Relaxed structures: Ir(001) on Sc2O3(110) (bixbyite structure)

The metal film is strained to fit the substrate, and the learned potential PET-MAD placed it. DFT then relaxed the substrate's upper half and the film's two nearest planes, with the rest of the film rigid.

The substrate's slab alone (48 O and 32 Sc atoms), relaxed in r2SCAN+rVV10:
80
Lattice="-2.8328 8.0123 0 -8.4983 0 0 0 0 31.4014" pbc="T T F"
O -3.142 1.201 5.5
O -3.72 6.732 5.508
Sc -7.443 5.086 5.617
O -8.065 7.026 5.58
O -6.386 3.327 5.669
Sc -4.467 2.662 5.794
O -9.337 4.728 5.83
Sc -10.151 6.725 5.796
O -7.642 0.672 5.874
Sc -1.221 0.722 5.96
O -3.653 3.979 7
Sc -6.903 7.855 7.01
Sc -7.137 2.012 7.245
O -6.36 5.746 7.156
O -9.188 2.316 7.304
Sc -4.261 5.977 7.326
O -5.024 1.665 7.42
Sc -1.625 4.112 7.621
O -2.196 6.198 7.683
O -4.843 7.965 7.674
O -7.681 0.731 8.933
Sc -4.477 3.147 8.887
O -7.677 7.304 8.915
O -6.605 3.238 8.996
Sc -1.202 1.279 9.107
Sc -6.884 5.287 9.134
O -8.908 4.862 9.195
O -2.437 3.002 9.269
O -4.722 5.174 9.267
Sc -9.705 6.878 9.362
O -2.162 0.096 10.507
Sc -6.889 1.864 10.559
O -4.737 2.042 10.587
Sc -1.422 4.009 10.836
O -2.42 5.863 10.77
Sc -7.082 8.01 10.808
O -8.91 2.149 10.91
O -6.601 5.97 11.083
Sc -4.452 6.153 11.085
O -9.168 7.912 11.157
Sc -1.623 1.147 12.319
O -6.604 2.821 12.402
O -8.908 4.99 12.41
O -2.429 3.14 12.473
Sc -4.459 2.721 12.59
Sc -10.119 6.715 12.57
O -3.655 0.722 12.72
O -4.739 4.774 12.662
O -3.655 7.283 12.732
Sc -6.884 4.873 12.848
O -0.678 1.776 14.045
O -9.3 7.995 13.977
Sc -9.713 3.85 14.051
Sc -7.085 2.002 14.259
Sc -4.259 6.008 14.293
O -6.333 6.34 14.259
O -2.172 5.66 14.366
Sc -4.47 0.152 14.513
O -5.009 2.231 14.574
O -7.677 4.009 14.651
Sc -10.15 7.106 15.805
O -2.044 3.248 15.867
O -4.857 4.715 15.919
O -3.761 7.242 15.9
O -7.569 1.198 16.133
Sc -1.217 1.267 16.063
Sc -6.862 5.294 16.142
O -3.283 0.88 16.156
O -8.081 7.011 16.218
Sc -4.114 2.84 16.459
O -7.792 4.085 17.477
Sc -4.012 5.781 17.463
O -10.416 5.99 17.459
Sc -1.465 3.984 17.646
Sc -7.094 7.987 17.61
O -5.344 1.708 17.816
Sc -7.347 2.216 17.805
O -5.894 6.429 17.837
O -0.845 1.958 17.983
O -3.442 3.921 18.064

The strained film alone (36 Ir atoms), relaxed in r2SCAN+rVV10:
36
Lattice="-2.8328 8.0123 0 -8.4983 0 0 0 0 31.4014" pbc="T T F"
Ir -6.812 0.794 20.172
Ir -4.294 1.684 20.172
Ir -1.776 2.574 20.172
Ir -7.756 3.464 20.172
Ir -5.238 4.355 20.172
Ir -2.72 5.245 20.172
Ir -8.701 6.135 20.172
Ir -6.183 7.025 20.172
Ir -3.664 7.916 20.172
Ir -2.562 0.794 21.961
Ir -8.542 1.684 21.961
Ir -6.024 2.574 21.961
Ir -3.506 3.464 21.961
Ir -9.486 4.355 21.961
Ir -6.968 5.245 21.961
Ir -4.45 6.135 21.961
Ir -10.431 7.025 21.961
Ir -7.913 7.916 21.961
Ir -6.811 0.795 23.872
Ir -4.293 1.685 23.872
Ir -1.775 2.575 23.872
Ir -7.755 3.465 23.872
Ir -5.237 4.356 23.872
Ir -2.719 5.246 23.872
Ir -8.7 6.136 23.872
Ir -6.182 7.026 23.872
Ir -3.664 7.917 23.872
Ir -2.562 0.795 25.789
Ir -8.542 1.685 25.789
Ir -6.024 2.575 25.789
Ir -3.506 3.465 25.789
Ir -9.486 4.356 25.789
Ir -6.968 5.246 25.789
Ir -4.45 6.136 25.789
Ir -10.431 7.027 25.789
Ir -7.913 7.917 25.789
